Relaxed point defects in Na3In3CaSr2O9 (C2)

Each is one defect in a periodic cell, named by the atoms that it adds and removes. Nearby atoms may have rearranged, and its site needn't be the most stable one. Unless it was free, the lattice is the bulk crystal's, which may come from another functional.

One interstitial H atom (Ca6HIn18Na18O54Sr12, charge +1), loosely relaxed in r2SCAN:
109
Lattice="-7.67 0 5.6045 -9.618 0 -5.6037 -0.974 -15.0247 -5.6041" pbc="T T T"
O -9.547 -13.164 -9.937
Sr -8.677 -15.004 -8.421
Sr -11.555 -13.308 -8.419
Na -8.65 -11.559 -8.431
O -4.664 -14.962 -6.87
O -13.53 -13.167 -6.858
O -7.776 -13.176 -6.867
O -10.646 -11.661 -6.862
O -16.251 -14.967 -6.796
O -13.356 -9.953 -6.842
O -7.59 -9.972 -6.832
O -10.629 -8.206 -6.807
O -10.476 -4.969 -6.811
O -10.416 -14.936 -6.716
Na -6.611 -14.912 -5.792
In -9.637 -13.177 -5.695
Na -12.495 -15.016 -5.604
Na -0.98 -15.015 -5.595
In -15.374 -13.29 -5.592
In -3.834 -13.282 -5.613
In -12.505 -11.602 -5.623
In -6.718 -11.614 -5.61
Ca -9.619 -9.973 -5.602
In -12.507 -8.293 -5.602
In -6.742 -8.301 -5.597
In -9.629 -6.604 -5.593
Ca -12.517 -5.012 -5.589
Ca -6.752 -5.023 -5.591
In -9.64 -3.274 -5.567
O -14.504 -14.966 -4.37
O -3.008 -14.975 -4.389
O -11.384 -13.179 -4.362
O -5.694 -13.172 -4.366
O -8.611 -11.754 -4.421
O -14.35 -11.704 -4.401
O -2.837 -11.713 -4.394
O -11.647 -9.971 -4.375
O -5.891 -9.969 -4.363
O -14.378 -8.206 -4.387
O -8.618 -8.218 -4.382
O -2.855 -8.211 -4.391
O -11.51 -6.711 -4.381
O -5.743 -6.712 -4.382
O -8.796 -4.981 -4.357
O -11.538 -3.191 -4.382
O -5.728 -3.203 -4.38
O -8.598 -1.742 -4.332
Sr -10.525 -14.999 -2.81
Sr -4.829 -14.994 -2.798
Sr -13.417 -13.278 -2.837
Sr -7.654 -13.243 -2.762
Na -10.564 -11.564 -2.793
Na -4.79 -11.563 -2.805
Na -13.449 -9.944 -2.799
Na -7.685 -9.917 -2.783
Na -1.928 -9.947 -2.802
Sr -16.336 -8.321 -2.796
Sr -10.584 -8.318 -2.795
Sr -4.812 -8.313 -2.799
Na -13.462 -6.696 -2.789
Na -7.703 -6.702 -2.793
Na -1.936 -6.707 -2.793
Na -16.353 -5.024 -2.793
Na -10.592 -4.994 -2.782
Na -4.824 -5.001 -2.799
Sr -7.685 -3.451 -2.807
Sr -13.49 -3.422 -2.799
Na -10.599 -1.729 -2.827
Na -4.797 -1.699 -2.827
O -9.667 -13.168 -1.268
O -12.567 -1.736 -1.251
O -12.528 -11.71 -1.214
O -6.76 -11.697 -1.194
O -9.494 -9.968 -1.234
O -12.541 -8.215 -1.204
O -6.775 -8.208 -1.207
O -15.422 -6.714 -1.204
O -9.657 -6.716 -1.212
O -3.892 -6.7 -1.213
O -12.4 -4.974 -1.228
O -6.619 -4.971 -1.215
O -15.413 -3.228 -1.158
O -9.685 -3.239 -1.243
O -3.913 -3.182 -1.189
O -6.831 -1.727 -1.234
In -8.695 -1.701 -0.05
In -8.635 -11.615 0.012
Ca -11.523 -9.995 0.006
Ca -5.761 -9.986 0.005
In -8.649 -8.302 0.006
In -11.537 -6.606 0.001
In -5.771 -6.602 0.005
Ca -8.657 -5.036 0.006
In -11.553 -3.273 -0.005
In -5.787 -3.26 0.01
In -14.405 -1.605 0.022
In -2.895 -1.599 -0.003
O -7.791 -9.961 1.239
O -7.65 -6.713 1.226
O -10.699 -4.97 1.219
O -4.936 -4.963 1.234
O -7.665 -3.217 1.221
O -10.466 -1.734 1.242
H -6.73 -0.711 1.25
O -4.847 -1.669 1.254
O -7.539 -0.186 1.357
Sr -9.628 -3.454 2.816
Na -6.774 -1.814 3.034
O -8.714 -1.753 4.363

One interstitial H atom (Ca6HIn18Na18O54Sr12, charge -1), loosely relaxed in r2SCAN:
109
Lattice="-7.67 0 5.6045 -9.618 0 -5.6037 -0.974 -15.0247 -5.6041" pbc="T T T"
O -9.551 -13.166 -9.956
Sr -8.665 -15.004 -8.41
Sr -11.549 -13.305 -8.421
Na -8.67 -11.583 -8.414
O -13.54 -13.179 -6.876
O -7.776 -13.171 -6.876
O -13.357 -10.003 -6.873
O -7.573 -9.977 -6.856
O -10.587 -8.307 -6.939
O -16.243 -14.963 -6.824
O -10.489 -14.97 -6.824
O -4.726 -14.961 -6.831
O -10.626 -11.727 -6.827
O -10.449 -4.98 -6.822
In -12.483 -8.361 -5.681
In -9.582 -6.634 -5.661
Na -12.5 -15.017 -5.601
Na -6.734 -15.022 -5.604
In -15.381 -13.298 -5.614
In -9.616 -13.298 -5.613
In -3.857 -13.286 -5.613
In -12.496 -11.653 -5.615
In -6.734 -11.634 -5.613
Ca -9.617 -10.007 -5.625
In -6.724 -8.317 -5.606
Ca -6.749 -5.003 -5.557
In -9.623 -3.247 -5.603
Ca -12.475 -5.059 -5.434
O -11.369 -6.95 -4.595
O -14.514 -14.951 -4.388
O -8.752 -14.959 -4.401
O -2.996 -14.928 -4.404
O -11.458 -13.181 -4.351
O -5.695 -13.171 -4.351
O -14.371 -11.713 -4.406
O -8.6 -11.716 -4.405
O -2.837 -11.703 -4.408
O -11.644 -10.019 -4.386
O -5.873 -9.984 -4.374
O -8.578 -8.251 -4.409
O -14.37 -8.237 -4.431
O -2.857 -8.228 -4.397
O -5.752 -6.736 -4.367
O -8.793 -4.99 -4.364
O -11.45 -3.069 -4.437
O -8.575 -1.718 -4.351
O -5.752 -3.171 -4.323
H -12.407 -5.244 -3.393
Sr -10.564 -14.999 -2.804
Sr -13.451 -13.303 -2.811
Sr -7.683 -13.311 -2.813
Na -10.569 -11.576 -2.823
Na -4.803 -11.588 -2.816
Na -13.445 -9.976 -2.828
Na -7.695 -9.963 -2.82
Na -1.922 -9.974 -2.835
Sr -16.316 -8.337 -2.839
Sr -10.58 -8.306 -2.821
Sr -4.813 -8.326 -2.807
Na -13.509 -6.761 -2.788
Na -7.699 -6.695 -2.808
Na -1.927 -6.7 -2.788
Na -4.795 -4.98 -2.755
Sr -13.434 -3.488 -2.794
Sr -7.721 -3.43 -2.799
Na -10.58 -1.696 -2.783
Na -4.814 -1.699 -2.77
Sr -13.449 -0.014 -2.805
Na -10.569 -4.965 -2.715
O -9.686 -13.158 -1.277
O -9.498 -9.967 -1.251
O -6.658 -4.993 -1.277
O -6.808 -1.733 -1.254
O -12.536 -11.708 -1.221
O -6.775 -11.716 -1.226
O -12.526 -8.21 -1.206
O -6.778 -8.228 -1.229
O -15.384 -6.721 -1.231
O -9.66 -6.709 -1.207
O -3.887 -6.721 -1.219
O -15.42 -3.213 -1.184
O -9.661 -3.199 -1.186
O -3.892 -3.211 -1.196
O -12.559 -1.732 -1.228
O -12.374 -4.898 -0.971
Na -8.645 -15.019 -0.008
In -8.643 -11.631 -0.018
Ca -11.523 -9.999 -0.014
Ca -5.764 -10.009 -0.019
In -8.652 -8.306 -0.011
In -11.524 -6.587 0.041
In -5.772 -6.597 -0.031
Ca -8.645 -5.007 0.023
In -5.777 -3.249 -0.009
In -14.4 -1.608 0.007
In -8.652 -1.606 0.01
In -2.884 -1.596 -0.011
In -11.531 -3.236 0.074
O -7.787 -9.98 1.212
O -7.653 -6.738 1.198
O -5.084 -4.93 1.156
O -7.668 -3.186 1.217
O -10.635 -4.999 1.304
O -10.494 -1.729 1.285
O -4.731 -1.733 1.254
Na -6.727 -4.977 2.794
Na -6.707 -1.723 2.807
Sr -9.61 -3.448 2.858
O -8.685 -1.707 4.315

One interstitial H atom (Ca6HIn18Na18O54Sr12, atomic moments summing to 0.7 μB), loosely relaxed in r2SCAN:
109
Lattice="-7.67 0 5.6045 -9.618 0 -5.6037 -0.974 -15.0247 -5.6041" pbc="T T T"
O -9.524 -13.156 -9.946
Sr -8.598 -14.99 -8.436
Sr -11.509 -13.274 -8.436
Na -8.643 -11.562 -8.403
O -10.415 -14.966 -6.876
O -13.511 -13.158 -6.883
O -7.749 -13.167 -6.875
O -16.212 -14.971 -6.768
O -4.721 -14.976 -6.795
O -10.61 -11.692 -6.824
O -7.579 -9.957 -6.836
O -13.346 -9.949 -6.836
O -10.619 -8.209 -6.809
O -10.481 -4.982 -6.828
Na -12.377 -14.895 -5.773
In -15.402 -13.183 -5.674
Na -6.734 -15.015 -5.586
In -9.59 -13.28 -5.619
In -3.847 -13.292 -5.591
In -12.477 -11.608 -5.61
In -6.722 -11.619 -5.596
Ca -9.607 -9.997 -5.599
In -12.495 -8.299 -5.597
In -6.734 -8.303 -5.599
In -9.618 -6.607 -5.599
Ca -12.499 -5.024 -5.583
Ca -6.741 -5.035 -5.597
In -9.63 -3.271 -5.603
O -8.762 -14.972 -4.385
O -2.971 -14.969 -4.367
O -11.446 -13.171 -4.361
O -14.348 -11.69 -4.392
O -8.592 -11.702 -4.392
O -2.838 -11.689 -4.392
O -11.633 -9.95 -4.363
O -5.876 -9.951 -4.367
O -14.372 -8.205 -4.382
O -8.609 -8.209 -4.385
O -2.847 -8.201 -4.387
O -11.495 -6.712 -4.377
O -5.735 -6.715 -4.378
O -8.777 -4.981 -4.375
O -5.742 -3.251 -4.382
O -11.477 -3.217 -4.368
O -8.555 -1.739 -4.353
O -5.692 -13.163 -4.333
Sr -10.585 -14.996 -2.796
Sr -4.81 -14.994 -2.801
Sr -7.696 -13.298 -2.807
Sr -13.417 -13.249 -2.781
Na -10.556 -11.565 -2.804
Na -4.795 -11.559 -2.823
Na -7.686 -9.954 -2.802
Na -1.921 -9.951 -2.798
Na -13.438 -9.934 -2.79
Sr -16.334 -8.319 -2.795
Sr -10.567 -8.311 -2.795
Sr -4.804 -8.317 -2.796
Na -13.459 -6.699 -2.789
Na -7.69 -6.702 -2.791
Na -1.922 -6.695 -2.789
Na -16.343 -4.991 -2.78
Na -10.572 -4.988 -2.795
Na -4.818 -5.01 -2.793
Sr -13.439 -3.447 -2.798
Sr -7.701 -3.447 -2.791
Na -10.546 -1.691 -2.814
Na -4.848 -1.811 -2.521
O -9.681 -13.164 -1.262
O -6.791 -11.644 -1.255
O -12.52 -11.692 -1.203
O -9.499 -9.941 -1.237
O -12.527 -8.203 -1.207
O -6.764 -8.197 -1.205
O -15.411 -6.719 -1.209
O -9.643 -6.7 -1.21
O -3.882 -6.71 -1.206
O -12.372 -4.984 -1.218
O -6.612 -4.975 -1.206
O -15.437 -3.257 -1.237
O -9.661 -3.204 -1.191
O -6.796 -1.759 -1.233
O -12.569 -1.736 -1.238
O -3.875 -3.25 -1.15
Na -8.635 -15.011 0
In -8.653 -11.601 -0.01
Ca -11.52 -9.989 0.003
Ca -5.756 -9.973 0.002
In -8.642 -8.292 0.005
In -11.524 -6.603 0.008
In -5.762 -6.602 0.011
Ca -8.65 -5.012 0.017
In -11.538 -3.263 0.011
In -5.775 -3.275 0.047
In -14.443 -1.685 -0.047
In -8.645 -1.6 -0.003
In -2.867 -1.606 0.032
O -7.785 -9.95 1.234
O -7.643 -6.707 1.227
O -10.683 -4.975 1.239
O -7.666 -3.208 1.233
O -4.925 -4.987 1.254
O -10.578 -1.691 1.257
O -4.731 -1.747 1.276
H -12.413 -0.818 1.293
O -13.217 -0.282 1.422
Sr -9.62 -3.426 2.811
Na -6.733 -1.714 2.791
O -8.707 -1.744 4.359

One interstitial H atom (Ca6HIn18Na18O54Sr12, charge +1), loosely relaxed in HSE06:
109
Lattice="-7.67 0 5.6045 -9.618 0 -5.6037 -0.974 -15.0247 -5.6041" pbc="T T T"
Na -10.596 -15.015 -11.199
O -9.548 -13.162 -9.938
Sr -8.672 -15.002 -8.419
Sr -11.561 -13.295 -8.425
Na -8.654 -11.56 -8.431
O -4.647 -14.956 -6.87
O -13.532 -13.163 -6.86
O -7.775 -13.169 -6.868
O -16.232 -14.962 -6.793
O -10.661 -11.669 -6.849
O -7.59 -9.966 -6.825
O -13.353 -9.947 -6.834
O -10.625 -8.202 -6.803
O -10.474 -4.963 -6.804
O -10.4 -14.933 -6.714
Na -6.607 -14.911 -5.793
In -9.638 -13.175 -5.701
Na -12.497 -15.014 -5.602
In -15.373 -13.292 -5.591
In -3.833 -13.28 -5.616
In -12.513 -11.603 -5.622
In -6.718 -11.615 -5.611
Ca -9.62 -9.968 -5.602
In -12.505 -8.296 -5.6
In -6.741 -8.303 -5.599
In -9.63 -6.605 -5.595
Ca -12.517 -5.01 -5.589
Ca -6.744 -5.021 -5.596
In -9.639 -3.275 -5.567
O -14.521 -14.962 -4.369
O -3.023 -14.967 -4.392
O -11.38 -13.176 -4.364
O -5.694 -13.167 -4.366
O -8.602 -11.765 -4.43
O -14.347 -11.714 -4.409
O -2.831 -11.722 -4.408
O -11.649 -9.97 -4.382
O -5.893 -9.964 -4.371
O -14.381 -8.2 -4.392
O -8.62 -8.213 -4.389
O -2.859 -8.208 -4.395
O -11.504 -6.72 -4.392
O -5.739 -6.723 -4.39
O -8.792 -4.976 -4.37
O -11.535 -3.189 -4.391
O -5.725 -3.197 -4.382
O -8.589 -1.749 -4.332
Sr -10.528 -15.001 -2.808
Sr -4.832 -14.998 -2.801
Sr -13.417 -13.276 -2.84
Sr -7.652 -13.239 -2.758
Na -10.563 -11.567 -2.795
Na -4.792 -11.564 -2.806
Na -13.452 -9.942 -2.8
Na -7.684 -9.915 -2.783
Na -1.927 -9.946 -2.805
Sr -16.338 -8.315 -2.798
Sr -10.583 -8.315 -2.798
Sr -4.813 -8.311 -2.797
Na -13.46 -6.696 -2.791
Na -7.706 -6.705 -2.793
Na -1.935 -6.711 -2.794
Na -10.588 -4.996 -2.786
Na -4.823 -5.002 -2.796
Sr -13.487 -3.42 -2.798
Sr -7.683 -3.449 -2.805
Na -10.604 -1.731 -2.829
Na -4.798 -1.698 -2.821
O -9.666 -13.166 -1.27
O -12.538 -11.72 -1.206
O -6.769 -11.708 -1.18
O -9.493 -9.963 -1.227
O -12.537 -8.21 -1.202
O -6.771 -8.201 -1.201
O -15.425 -6.723 -1.194
O -9.664 -6.725 -1.199
O -3.896 -6.711 -1.201
O -12.392 -4.972 -1.222
O -6.618 -4.967 -1.207
O -9.689 -3.23 -1.238
O -3.912 -3.178 -1.183
O -12.575 -1.745 -1.242
O -6.844 -1.734 -1.225
O -15.411 -3.225 -1.147
In -8.638 -11.617 0.011
Ca -11.524 -9.994 0.003
Ca -5.76 -9.983 0.003
In -8.65 -8.306 0.005
In -11.54 -6.61 0.003
In -5.771 -6.602 0.007
Ca -8.658 -5.031 0.005
In -11.554 -3.279 -0.004
In -5.786 -3.261 0.01
In -8.699 -1.708 -0.049
In -14.405 -1.609 0.024
In -2.893 -1.603 -0.003
O -7.792 -9.956 1.228
O -7.648 -6.721 1.213
O -10.701 -4.967 1.213
O -4.937 -4.958 1.225
O -7.663 -3.212 1.212
O -10.46 -1.742 1.237
O -4.829 -1.683 1.247
H -6.749 -0.714 1.263
O -7.547 -0.183 1.37
Na -6.734 -5.02 2.811
Sr -9.624 -3.448 2.814
Na -6.766 -1.82 3.036
O -8.721 -1.761 4.367

One interstitial H atom (Ca6HIn18Na18O54Sr12, charge -1), relaxed in HSE06:
109
Lattice="-7.67 0 5.6045 -9.618 0 -5.6037 -0.974 -15.0247 -5.6041" pbc="T T T"
O -9.551 -13.163 -9.958
Sr -8.664 -15.004 -8.409
Sr -11.548 -13.299 -8.422
Na -8.665 -11.587 -8.417
O -13.54 -13.173 -6.874
O -7.774 -13.169 -6.875
O -13.355 -9.994 -6.865
O -10.583 -8.306 -6.943
O -16.228 -14.959 -6.822
O -10.472 -14.969 -6.823
O -4.71 -14.957 -6.829
O -10.632 -11.739 -6.812
O -7.57 -9.972 -6.849
O -10.444 -4.971 -6.811
In -12.485 -8.365 -5.686
In -9.578 -6.633 -5.666
Na -12.501 -15.018 -5.602
Na -6.735 -15.022 -5.603
In -15.382 -13.299 -5.614
In -9.616 -13.301 -5.614
In -3.856 -13.288 -5.612
In -12.495 -11.654 -5.615
In -6.734 -11.636 -5.614
Ca -9.617 -10.004 -5.629
In -6.725 -8.321 -5.606
Ca -6.746 -5.001 -5.555
In -9.62 -3.245 -5.601
Ca -12.474 -5.06 -5.442
O -11.365 -6.955 -4.615
O -8.77 -14.955 -4.402
O -14.53 -14.945 -4.389
O -3.011 -14.922 -4.402
O -11.457 -13.18 -4.353
O -5.695 -13.167 -4.353
O -14.362 -11.722 -4.422
O -8.592 -11.726 -4.421
O -2.829 -11.71 -4.422
O -11.645 -10.013 -4.397
O -5.873 -9.979 -4.385
O -14.375 -8.233 -4.437
O -8.58 -8.245 -4.418
O -2.863 -8.222 -4.408
O -5.748 -6.745 -4.382
O -8.791 -4.983 -4.376
O -11.448 -3.067 -4.443
O -8.563 -1.728 -4.352
O -5.753 -3.163 -4.33
H -12.4 -5.279 -3.368
Sr -10.564 -15.002 -2.801
Sr -13.45 -13.298 -2.812
Sr -7.683 -13.306 -2.814
Na -10.567 -11.578 -2.826
Na -4.805 -11.59 -2.817
Na -13.446 -9.974 -2.831
Na -7.696 -9.958 -2.825
Na -1.916 -9.964 -2.836
Sr -16.323 -8.336 -2.84
Sr -10.584 -8.295 -2.825
Sr -4.815 -8.321 -2.81
Na -13.522 -6.774 -2.783
Na -7.697 -6.697 -2.81
Na -1.93 -6.702 -2.793
Sr -13.436 -3.482 -2.791
Sr -7.716 -3.429 -2.795
Na -10.576 -1.7 -2.778
Na -4.816 -1.699 -2.766
Sr -13.45 -0.012 -2.805
Na -10.56 -4.951 -2.704
Na -4.793 -4.978 -2.748
O -9.685 -13.155 -1.275
O -6.658 -4.99 -1.268
O -12.543 -11.72 -1.206
O -6.784 -11.725 -1.213
O -9.499 -9.957 -1.247
O -12.525 -8.206 -1.201
O -6.774 -8.225 -1.226
O -15.392 -6.727 -1.221
O -9.668 -6.716 -1.198
O -3.897 -6.73 -1.208
O -15.418 -3.209 -1.175
O -9.659 -3.193 -1.176
O -3.893 -3.203 -1.185
O -12.573 -1.742 -1.222
O -6.816 -1.744 -1.245
O -12.37 -4.888 -0.959
Na -8.644 -15.019 -0.005
In -8.644 -11.632 -0.019
Ca -11.523 -9.999 -0.017
Ca -5.764 -10.009 -0.021
In -8.653 -8.306 -0.016
In -11.524 -6.586 0.043
In -5.775 -6.6 -0.033
Ca -8.646 -5.006 0.024
In -5.777 -3.25 -0.008
In -14.403 -1.61 0.01
In -8.652 -1.612 0.012
In -2.882 -1.596 -0.009
In -11.531 -3.234 0.079
O -5.082 -4.927 1.147
O -7.789 -9.973 1.195
O -7.648 -6.747 1.183
O -7.669 -3.184 1.21
O -10.634 -4.997 1.3
O -10.487 -1.74 1.281
O -4.719 -1.743 1.253
Na -6.728 -4.972 2.794
Na -6.709 -1.727 2.807
Sr -9.611 -3.446 2.861
O -8.694 -1.717 4.321

One interstitial H atom (Ca6HIn18Na18O54Sr12, atomic moments summing to 0.7 μB), loosely relaxed in HSE06:
109
Lattice="-7.67 0 5.6045 -9.618 0 -5.6037 -0.974 -15.0247 -5.6041" pbc="T T T"
O -9.566 -13.159 -9.945
Sr -8.671 -14.973 -8.401
Sr -11.57 -13.303 -8.408
Na -8.667 -11.558 -8.425
O -4.645 -14.962 -6.887
O -13.562 -13.156 -6.877
O -7.752 -13.117 -6.902
O -16.237 -14.969 -6.791
O -10.668 -11.673 -6.826
O -13.363 -9.94 -6.838
O -7.587 -9.928 -6.841
O -10.628 -8.185 -6.813
O -10.472 -4.958 -6.803
Na -6.65 -14.893 -5.766
Na -12.504 -15.003 -5.608
Na -0.986 -15.006 -5.591
In -15.391 -13.293 -5.598
In -3.843 -13.28 -5.628
In -9.657 -13.185 -5.626
In -12.539 -11.603 -5.608
In -6.73 -11.593 -5.614
Ca -9.622 -9.962 -5.607
In -12.508 -8.289 -5.605
In -6.738 -8.292 -5.605
In -9.627 -6.596 -5.599
Ca -6.74 -5.017 -5.586
In -9.642 -3.276 -5.545
O -14.53 -14.964 -4.377
O -3.039 -14.96 -4.403
O -5.696 -13.164 -4.372
O -14.396 -11.695 -4.417
O -2.834 -11.72 -4.414
O -8.545 -11.587 -4.37
O -11.66 -9.934 -4.388
O -5.866 -9.932 -4.381
O -14.39 -8.198 -4.401
O -8.621 -8.18 -4.4
O -2.859 -8.2 -4.395
O -11.504 -6.709 -4.391
O -5.734 -6.714 -4.39
O -8.788 -4.973 -4.36
O -11.528 -3.193 -4.376
O -5.714 -3.2 -4.374
O -11.544 -13.113 -4.329
O -8.58 -1.753 -4.339
Sr -10.509 -14.976 -2.859
Sr -4.84 -14.995 -2.804
Sr -13.451 -13.263 -2.826
Sr -7.675 -13.25 -2.817
Na -10.571 -11.556 -2.812
Na -4.809 -11.566 -2.82
Na -1.932 -9.961 -2.802
Na -13.458 -9.949 -2.808
Na -7.694 -9.937 -2.811
Sr -16.34 -8.311 -2.803
Sr -10.576 -8.313 -2.805
Sr -4.812 -8.306 -2.802
Na -13.461 -6.698 -2.797
Na -7.701 -6.698 -2.796
Na -1.938 -6.703 -2.801
Na -10.586 -4.988 -2.783
Na -4.814 -4.983 -2.797
Sr -13.48 -3.424 -2.796
Sr -7.685 -3.433 -2.799
Na -10.584 -1.696 -2.791
Na -4.79 -1.682 -2.809
O -9.676 -13.163 -1.284
O -9.531 -0.03 -1.255
O -12.535 -11.699 -1.201
O -6.79 -11.716 -1.197
O -9.496 -9.95 -1.223
O -12.529 -8.196 -1.21
O -6.773 -8.199 -1.211
O -15.421 -6.707 -1.206
O -9.664 -6.727 -1.204
O -3.892 -6.706 -1.206
O -12.389 -4.969 -1.218
O -6.612 -4.977 -1.223
O -9.677 -3.254 -1.22
O -3.906 -3.194 -1.191
O -12.59 -1.756 -1.237
O -6.822 -1.74 -1.232
O -15.405 -3.242 -1.13
In -8.68 -1.677 -0.052
In -8.648 -11.627 -0.001
Ca -11.523 -9.991 -0.001
Ca -5.777 -9.989 -0.009
In -8.652 -8.305 0.001
In -11.535 -6.604 0.001
In -5.769 -6.605 0
Ca -8.655 -5.035 0.001
Ca -2.895 -5.005 0.011
In -11.542 -3.271 -0.001
In -5.783 -3.277 0.005
In -14.401 -1.602 0.037
In -2.895 -1.597 -0.01
O -7.801 -9.951 1.223
O -7.644 -6.725 1.207
O -10.693 -4.969 1.221
O -4.927 -4.969 1.225
O -7.653 -3.268 1.198
O -10.449 -1.739 1.239
O -4.796 -1.717 1.237
H -6.593 -0.951 1.332
O -7.384 -0.412 1.48
Na -6.73 -5.013 2.806
Sr -9.607 -3.436 2.805
Na -6.782 -1.83 3.132
O -8.731 -1.768 4.386
